Relaxed structures: amorphous Zr52Nb33La15 oxide

A learned potential made each cell by melting and quenching, and DFT then relaxed it at 0 K.

A cell of the glass, with its volume free (La5Nb11O69Zr17), relaxed in r2SCAN+rVV10:
102
Lattice="10.9627 0 0 0 10.9627 0 0 0 10.9627" pbc="T T T"
O 6.011 2.08 0.226
O 5.715 4.62 0.181
La 1.119 6.846 0.349
O 3.234 0.098 0.356
O 8.119 9.553 0.465
Zr 6.888 0.159 0.588
O 3.399 2.777 0.562
O 8.371 3.64 0.665
Zr 9.874 1.117 0.908
O 3.226 8.086 1.028
O 0.875 0.388 1.063
O 3.071 5.53 1.078
O 6.019 7.077 1.064
O 5.432 9.92 1.318
Zr 7.951 7.629 1.448
O 10.123 8.074 1.472
O 10.759 2.767 1.615
O 7.969 1.128 1.998
Nb 9.669 4.347 2.03
O 8.418 5.828 2.042
Zr 4.395 6.735 2.281
La 6.412 3.28 2.384
La 2.269 1.515 2.464
O 0.239 5.538 2.49
O 10.096 10.744 2.679
O 4.678 1.756 2.999
O 4.879 4.961 3.102
O 7.951 8.8 3.161
Nb 10.375 8.965 3.155
O 8.719 3.515 3.379
O 1.183 8.557 3.522
O 5.084 8.261 3.558
O 2.97 6.812 3.793
O 3.258 10.504 3.794
O 0.49 2.029 4.085
O 2.194 4.343 4.191
O 9.942 7.199 4.21
Zr 0.958 6.226 4.259
O 6.659 0.099 4.418
Nb 6.555 9.182 4.419
La 9.077 1.116 4.463
Zr 3.214 8.795 4.745
Zr 4.599 0.889 4.76
Zr 4.016 4.973 5.042
O 9.889 9.623 5.052
O 5.915 6.234 5.152
O 2.67 1.594 5.267
O 5.227 2.953 5.301
Nb 1.073 3.136 5.443
O 0.101 4.904 5.521
O 4.957 9.644 5.671
O 9.862 2.92 5.813
O 7.56 8.564 5.885
Nb 9.657 7.991 5.986
O 0.622 7.582 6.058
O 3.228 6.594 6.234
O 7.429 3.982 6.543
O 8.728 6.168 6.471
O 2.392 9.633 6.477
O 2.75 3.931 6.575
O 8.843 0.701 6.675
Nb 6.75 5.892 6.713
Nb 9.384 4.279 6.873
Zr 2.245 0.703 7.104
O 4.54 1.118 7.068
O 0.861 2.166 7.107
O 5.024 4.855 7.066
Nb 5.466 2.879 7.256
Zr 2.969 5.471 7.886
O 6.388 7.266 7.92
O 10.03 8.276 7.852
Zr 1.231 8.528 7.925
La 6.113 9.741 7.858
O 10.867 4.898 8.003
O 0.563 10.672 8.087
O 6.768 2.038 8.237
Zr 9.499 0.868 8.46
O 9.239 3.148 8.577
O 8.233 10.072 8.667
O 1.755 6.817 8.753
O 7.114 4.958 8.882
O 2.567 1.17 9.027
O 4.509 3.227 9.005
O 2.801 9.418 9.393
Nb 0.198 3.81 9.529
O 4.243 5.901 9.456
O 2.072 4.292 9.617
O 5.36 8.398 9.799
Zr 9.335 8.884 9.831
O 5.47 10.876 9.839
O 0.098 1.965 9.93
Zr 6.244 6.492 9.928
Zr 7.367 3.202 9.972
O 0.467 8.663 10.01
Zr 4.238 1.465 10.109
Zr 1.328 10.792 10.144
O 8.336 1.315 10.279
O 10.17 10.701 10.288
O 8.188 7.21 10.357
Nb 3.849 4.445 10.758
O 10.604 4.926 10.867
Nb 4.189 9.339 10.943

A cell of the glass, with its volume free (La5Nb11O69Zr17), relaxed in r2SCAN+rVV10:
102
Lattice="11.2482 0 0 0 11.2482 0 0 0 11.2482" pbc="T T T"
O 1.576 2.12 0.146
Nb 2.132 0.132 0.24
La 0.227 8.463 0.328
O 10.566 3.615 0.401
O 7.926 4.261 0.434
O 4.18 4.852 0.425
O 2.459 9.553 0.888
Zr 5.367 1.052 1.047
O 10.102 6.465 0.993
O 9.701 10.34 0.999
O 4.394 7.565 1.073
Zr 7.76 10.139 1.133
O 5.395 10.005 1.25
O 7.157 8.124 1.374
Zr 3.035 6.05 1.476
Nb 9.287 5.029 1.648
O 0.94 0.364 1.837
O 3.546 0.396 1.854
Zr 0.495 2.603 1.873
O 7.067 0.538 2.202
O 1.762 4.54 2.238
Nb 3.843 9.491 2.319
O 0.073 8.775 2.531
O 10.181 1.661 2.594
O 4.958 2.325 2.641
O 7.895 5.783 2.795
Zr 10.549 10.864 2.81
O 10.399 4.214 2.95
O 2.701 7.86 2.961
O 8.287 9.608 3.248
O 3.958 5.482 3.329
Zr 7.17 7.682 3.374
O 5.212 8.421 3.455
O 1.679 2.361 3.561
Zr 3.517 1.28 3.781
O 3.38 10.375 3.875
La 5.918 4.024 4.109
Nb 2.251 4.386 4.135
Zr 7.338 0.58 4.228
Zr 0.94 8.227 4.234
O 7.736 2.538 4.43
O 9.412 0.361 4.502
O 1.812 6.19 4.615
O 3.672 3.28 4.733
Zr 3.973 7.141 4.697
O 0.014 10.012 4.659
O 6.093 6.51 4.793
O 5.379 0.975 4.86
La 9.988 2.772 4.884
O 7.994 8.05 5.277
O 10.599 7.586 5.403
Zr 9.301 9.763 5.484
O 1.075 3.825 5.639
O 2.498 8.532 5.615
O 7.532 10.645 5.849
O 2.961 0.991 5.869
O 9.557 4.894 6.099
O 4.065 5.535 6.134
O 5.843 3.293 6.416
O 4.867 8.221 6.361
Nb 6.633 7.585 6.585
O 11.167 1.366 6.669
Zr 1.743 2.293 6.743
Zr 4.862 1.392 6.762
Nb 10.162 6.417 6.813
Nb 3.103 9.347 7.239
O 6.431 5.96 7.406
O 10.018 9.933 7.403
Nb 5.005 4.636 7.479
O 1.686 10.446 7.607
O 4.513 10.663 7.579
O 3.642 2.872 7.652
O 8.752 7.401 7.664
O 0.411 6.312 7.909
O 6.782 8.924 7.968
Zr 0.012 0.162 8.37
O 6.059 1.274 8.393
O 2.777 8.024 8.458
O 1.293 1.926 8.726
Nb 8.69 9.153 8.78
O 8.196 10.996 8.784
O 3.746 5.234 8.88
O 9.743 3.833 8.963
O 6.134 4.012 9.083
Zr 6.073 10.592 9.095
Zr 2.037 6.215 9.159
La 7.85 2.105 9.636
O 1.335 4.342 9.626
O 10.218 1.352 9.71
O 10.097 8.659 9.776
Nb 11.102 3.121 9.87
La 3.367 2.978 10.03
O 4.817 9.238 9.964
O 0.954 10.692 10.223
O 6.16 6.6 10.294
O 7.442 9.167 10.403
O 3.77 0.675 10.626
O 6.82 0.31 10.91
Zr 6.111 4.678 10.937
O 1.859 6.699 11.106
Nb 5.741 8.156 11.149
O 5.638 2.674 11.167

A cell of the glass, with its volume free (La5Nb11O69Zr17), relaxed in r2SCAN+rVV10:
102
Lattice="11.123 0 0 0 11.123 0 0 0 11.123" pbc="T T T"
O 0.39 10.392 0.149
O 6.513 10.373 0.264
O 0.901 4.35 0.371
O 0.472 7.779 0.432
O 1.103 1.813 0.461
O 3.472 3.793 0.451
La 7.902 1.175 0.611
O 8.777 8.07 0.608
O 5.261 1.743 0.688
O 9.387 4.815 0.996
Nb 10.254 6.739 1.045
Zr 4.507 10.824 1.053
O 3.194 6.662 1.24
Zr 10.64 3.106 1.494
O 5.607 4.926 1.597
Zr 5.049 7.165 1.553
O 10.098 1.105 1.691
Zr 2.281 4.985 1.914
Zr 0.571 0.025 2.05
Nb 5.019 3.143 1.998
O 5 9.143 2.062
O 2.642 10.999 2.056
O 0.447 6.09 2.309
O 7.575 0.3 2.814
O 8.978 2.95 2.919
O 0.669 3.676 2.929
O 9.336 7.095 2.881
O 10.883 9.524 2.904
O 4.809 0.574 3.009
O 6.493 2.778 3.025
O 3.412 3.266 2.954
La 7.708 5 3.07
O 5.854 7.071 3.433
O 2.522 5.491 3.872
La 6.261 9.739 3.939
Nb 3.224 0.422 4.042
O 1.219 0.727 3.991
Nb 8.047 1.652 4.033
Nb 10.047 8.432 4.146
Zr 0.381 5.354 4.319
O 5.222 4.544 4.613
O 9.453 0.714 4.764
O 8.404 8.979 4.875
O 3.892 10.025 4.925
O 0.082 7.27 4.975
O 3.639 1.82 5.137
Zr 3.353 3.961 5.14
O 9.799 4.747 5.13
O 7.527 5.887 5.136
O 6.771 0.695 5.4
Zr 5.605 6.316 5.407
O 1.309 4.047 5.517
O 7.74 3.031 5.554
Zr 0.066 0.753 5.775
O 10.81 9.712 5.811
O 5.752 8.463 5.968
O 3.763 5.719 6.449
O 1.879 0.116 6.623
O 10.707 2.402 6.65
Zr 8.454 4.807 6.603
O 2.515 8.382 6.668
Nb 4.217 9.185 6.803
Nb 6.907 1.862 7.001
O 2.817 3.097 7.114
O 9.144 6.747 7.236
La 8.644 9.687 7.169
O 0.904 5.943 7.345
Zr 0.798 3.742 7.445
O 6.444 6.005 7.374
Zr 0.955 9.471 7.467
O 5.192 2.173 7.656
O 4.447 10.749 7.697
O 10.532 0.026 7.875
Zr 3.154 1.295 7.854
O 7.658 0.556 7.994
O 7.615 3.412 8.102
O 10.017 4.556 8.225
Zr 2.923 6.338 8.164
O 4.487 7.897 8.264
Nb 10.579 6.659 8.383
O 10.432 8.578 8.397
O 1.105 2.107 8.899
O 7.33 8.484 8.873
O 1.611 7.75 9.02
O 2.083 4.568 9.131
Nb 6.103 6.804 9.068
O 1.602 10.514 9.11
O 4.531 5.711 9.428
O 3.513 1.939 9.746
La 5.414 3.514 9.7
Zr 10.936 0.628 9.771
O 7.291 5.55 9.772
Zr 8.862 4.213 10.011
O 10.032 6.175 10.156
O 8.945 10.527 10.258
O 9.83 2.385 10.413
Nb 2.038 3.105 10.458
Zr 1.773 9.047 10.579
Nb 7.716 9.128 10.64
O 7.335 3.206 10.903
O 3.595 9.614 10.912
O 6.117 7.643 10.984

A cell of the glass, with its volume free (La5Nb11O69Zr17), relaxed in r2SCAN+rVV10:
102
Lattice="10.9441 0 0 0 10.9441 0 0 0 10.9441" pbc="T T T"
La 5.525 0.159 0.027
O 3.671 6.378 0.048
O 9.325 7.384 0.255
O 10.593 5.205 0.533
Nb 2.752 8.034 0.5
O 0.807 8.742 0.5
O 6.587 4.8 0.553
Zr 5.623 6.721 0.613
O 8.873 10.359 0.599
O 6.649 2.223 0.681
O 1.773 0.244 0.963
Zr 8.601 5.463 0.951
O 1.765 3.204 1.081
O 1.592 6.633 1.314
Zr 10.814 10.437 1.357
O 4.359 8.357 1.51
Zr 2.774 4.902 1.584
Zr 8.049 8.731 1.677
Nb 2.901 1.708 1.787
O 7.273 6.866 1.838
O 4.192 3.135 1.955
O 4.242 0.267 2.063
O 4.745 5.573 2.203
Zr 6.178 3.533 2.287
O 6.591 10.064 2.283
O 8.465 3.884 2.356
O 10.013 8.841 2.487
O 9.614 6.168 2.89
O 10.625 0.504 3
Nb 4.855 9.72 3.246
O 2.169 1.527 3.439
O 2.511 5.015 3.514
O 2.956 9.382 3.725
O 6.5 2.224 3.833
O 8.087 8.633 3.874
O 6.472 4.768 4.021
Nb 9.107 4.562 4.076
Nb 9.875 7.675 4.064
O 5.463 7.997 4.074
Zr 4.612 5.912 4.234
La 7.793 0.282 4.325
O 10.816 4.142 4.348
O 0.755 7.684 4.317
O 5.344 10.764 4.621
Zr 0.69 0.935 4.774
O 8.699 6.253 5.138
O 4.218 4.174 5.19
Nb 2.243 8.53 5.238
O 9.727 1.309 5.286
O 3.066 6.876 5.285
Zr 2.052 4.267 5.455
Zr 7.074 7.779 5.537
Zr 6.155 3.311 5.643
O 8.406 3.717 5.674
O 0.869 10.087 5.704
O 1.507 2.456 5.847
O 9.639 8.329 5.957
O 5.646 6.3 6.054
O 7.199 1.553 6.339
O 7.073 9.57 6.271
O 3.487 9.453 6.527
O 0.814 5.492 6.623
O 4.629 2.347 6.807
Zr 9.078 2.071 7.038
La 5.438 0.122 7.125
O 1.496 8.031 7.182
Zr 10.616 9.191 7.445
O 3.084 4.622 7.537
La 9.114 5.501 7.517
O 7.424 7.228 7.586
O 9.913 0.222 7.701
O 6.74 4.243 7.651
O 10.189 3.502 7.837
Zr 5.202 5.672 7.975
Nb 1.833 6.087 8.109
O 3.619 7.056 8.065
Nb 3.035 9.001 8.326
O 3.406 0.238 8.458
O 5.161 8.97 8.508
Zr 3.805 2.61 8.601
O 1.263 9.967 8.722
O 10.67 6.915 8.768
O 9.003 9.011 8.835
Nb 6.952 8.511 8.95
O 5.635 1.758 9.138
O 1.731 2.147 9.05
O 7.026 10.504 9.135
O 8.431 1.964 9.157
O 4.84 4.171 9.445
Zr 8.976 0.05 9.542
O 6.085 6.645 9.542
O 1.937 7.595 9.649
O 1.349 5.146 9.655
Zr 6.79 3.327 9.845
Nb 1.952 0.47 9.894
O 8.59 4.549 9.982
La 10.775 3.249 10.088
O 3.286 9.603 10.338
O 10.854 0.708 10.409
O 3.522 1.504 10.684
Nb 0.153 6.883 10.676
O 6.711 8.589 10.914

A cell of the glass, with its volume free (La5Nb11O69Zr17), relaxed in r2SCAN+rVV10:
102
Lattice="11.1006 0 0 0 11.1006 0 0 0 11.1006" pbc="T T T"
O 8.07 1.456 0.136
O 6.769 4.886 0.275
Zr 2.403 4.281 0.564
O 1.267 5.918 0.634
O 9.23 5.025 0.909
Zr 5.574 9.317 1.005
Nb 2.408 0.865 1.126
O 4.215 4.971 1.084
O 1.382 2.436 1.349
Zr 10.553 6.469 1.399
O 4.207 7.759 1.408
O 1.04 10.682 1.367
O 9.74 10.378 1.606
O 3.658 10.337 1.7
O 5.98 0.183 1.896
O 0.172 8.353 1.867
Zr 2.365 8.695 1.872
O 7.231 3.101 1.984
Nb 7.737 5.019 2.072
O 7.148 9.012 2.229
La 8.227 0.818 2.43
O 3.625 1.609 2.482
O 10.055 2.497 2.451
O 6.408 6.25 2.503
O 2.358 4.095 2.807
O 8.899 6.586 2.915
O 11.063 5.297 3.104
Nb 10.889 9.954 3.122
Nb 0.363 3.359 3.157
O 2.167 7.336 3.341
Nb 4.807 0.26 3.385
La 4.069 5.874 3.372
O 1.601 9.784 3.662
O 5.061 3.539 3.794
Zr 7.354 7.828 3.802
O 4.7 9.636 4.003
O 9.925 0.091 4.148
O 8.047 4.455 4.051
O 1.365 2.06 4.229
O 6.449 0.998 4.33
Nb 3.232 2.782 4.252
O 10.412 8.487 4.255
O 5.61 7.297 4.696
Zr 9.744 5.58 4.755
Zr 6.724 3.194 4.899
O 10.591 3.661 4.892
O 4.027 1.237 4.976
O 7.689 9.564 5.034
Zr 1.453 8.089 5.176
O 3.188 4.17 5.4
O 8.51 7.139 5.479
O 3.138 6.916 5.624
Nb 4.466 8.447 5.77
La 10.596 1.535 5.943
O 7.975 2.037 6.036
O 2.798 9.4 5.983
O 0.024 6.659 6.054
Zr 9.416 8.987 6.091
Zr 7.025 0.116 6.239
O 0.269 9.676 6.307
O 6.143 4.281 6.477
O 5.408 9.875 6.667
O 9.238 4.911 6.85
O 8.895 10.827 6.988
O 1.53 1.03 7.217
O 1.493 4.22 7.404
La 3.864 5.127 7.408
O 4.809 7.567 7.431
Nb 10.251 6.29 7.818
Zr 1.608 10.17 7.813
Zr 7.435 4.666 8.044
O 9.686 8.119 7.963
O 6.329 0.849 8.065
O 1.719 8.067 8.093
O 10.627 2.276 8.239
O 3.564 2.602 8.24
Nb 1.442 2.723 8.367
O 6.991 8.93 8.398
O 3.656 10.462 8.433
Nb 5.136 9.129 8.693
O 8.541 6.137 8.94
O 5.8 5.397 8.974
La 8.91 0.898 9.106
Zr 4.576 1.143 9.085
O 0.319 5.936 9.139
O 7.732 3.17 9.311
O 0.354 10.54 9.39
Zr 8.223 8.067 9.749
Zr 1.986 7.106 9.759
O 4.133 7.878 9.804
O 3.236 5.471 9.885
O 1.571 3.316 10.106
O 8.932 9.904 10.19
O 5.472 10.27 10.289
O 2.957 0.948 10.529
O 5.278 2.327 10.662
Zr 5.104 6.168 10.778
O 9.972 7.647 10.88
O 6.564 7.754 10.909
O 1.695 8.616 10.996
Nb 6.927 2.942 11.087
Zr 10.789 9.563 11.064

A cell of the glass, with its volume free (La4Nb10O65Zr17), relaxed in r2SCAN+rVV10:
96
Lattice="10.8967 0 0 0 10.8967 0 0 0 10.8967" pbc="T T T"
O 6.938 9.597 0.019
O 5.967 5.271 0.225
O 3.776 8.833 0.482
Nb 10.749 0.598 0.639
Zr 4.886 7.12 0.843
O 9.011 0.037 0.953
O 2.346 2.96 1.041
Zr 1.907 4.972 1.146
O 9.412 3.937 1.196
Zr 7.814 5.373 1.224
O 9.305 6.814 1.203
Zr 8.482 8.774 1.177
O 1.73 10.776 1.189
O 4.845 2.022 1.311
La 6.697 0.785 1.627
O 6.845 7.333 1.622
O 0.823 6.666 1.653
O 3.666 5.815 1.766
Zr 3.068 1.296 1.919
O 10.227 9.062 2.222
O 10.809 1.582 2.253
O 4.396 10.753 2.67
O 4.799 7.898 2.864
O 7.526 9.768 2.883
O 7.657 4.614 3.05
Zr 9.672 3.402 3.135
O 8.204 1.903 3.303
O 1.83 4.479 3.313
Zr 10.566 7.281 3.353
O 10.03 5.321 3.667
Nb 6.497 8.188 3.652
O 8.372 7.447 3.756
O 2.957 1.753 3.895
La 9.724 10.848 3.86
La 3.724 6.227 4.213
O 5.84 1.346 4.306
O 1.538 7.153 4.351
O 0.196 2.428 4.586
O 2.537 10.117 4.625
Nb 4.433 10.892 4.57
Nb 2.013 3.252 4.653
O 10.801 9.018 4.694
O 6.208 6.696 4.788
Zr 8.071 5.592 4.926
O 5.673 9.517 4.863
Nb 7.321 2.254 5.162
O 8.921 3.636 5.262
O 3.68 4.055 5.317
O 6.484 4.033 5.38
Nb 1.651 8.743 5.485
O 8.686 1.139 5.804
O 9.726 6.741 5.827
O 3.458 7.961 5.934
O 1.318 3.843 6.347
O 3.985 0.66 6.365
Zr 10.374 2.788 6.625
O 6.344 2 6.908
Zr 5.054 3.753 6.862
O 7.841 5.74 7.149
O 0.156 1.017 7.166
O 0.876 9.114 7.166
O 5.095 5.757 7.395
O 8.923 9.061 7.444
Nb 9.14 7.136 7.529
O 2.332 6.425 7.825
Zr 3.978 7.504 7.852
O 5.528 9.303 7.861
O 8.79 2.95 8.082
O 3.457 3.321 8.145
Zr 10.47 10.341 8.13
Zr 4.301 10.893 8.201
O 0.077 3.801 8.375
Zr 1.898 4.643 8.438
O 6.14 3.708 8.725
O 10.466 6.653 8.727
O 3.088 9.281 8.662
O 8.521 0.308 8.751
Nb 7.368 1.933 8.782
O 7.551 7.533 8.855
Zr 6.534 5.785 9.005
Zr 7.24 9.539 8.953
O 5.942 0.642 9.214
O 5.016 7.123 9.643
O 0.58 10.471 9.872
O 3.352 0.542 10.011
Zr 9.686 3.761 9.972
O 8.303 5.229 10.029
O 2.903 4.984 10.226
O 9.575 8.601 10.289
O 10.6 2 10.418
La 4.44 3.296 10.408
O 1.408 8.037 10.41
O 7.638 2.448 10.534
O 0.368 5.119 10.534
Nb 2.464 9.748 10.483
Nb 10.762 7.102 10.682
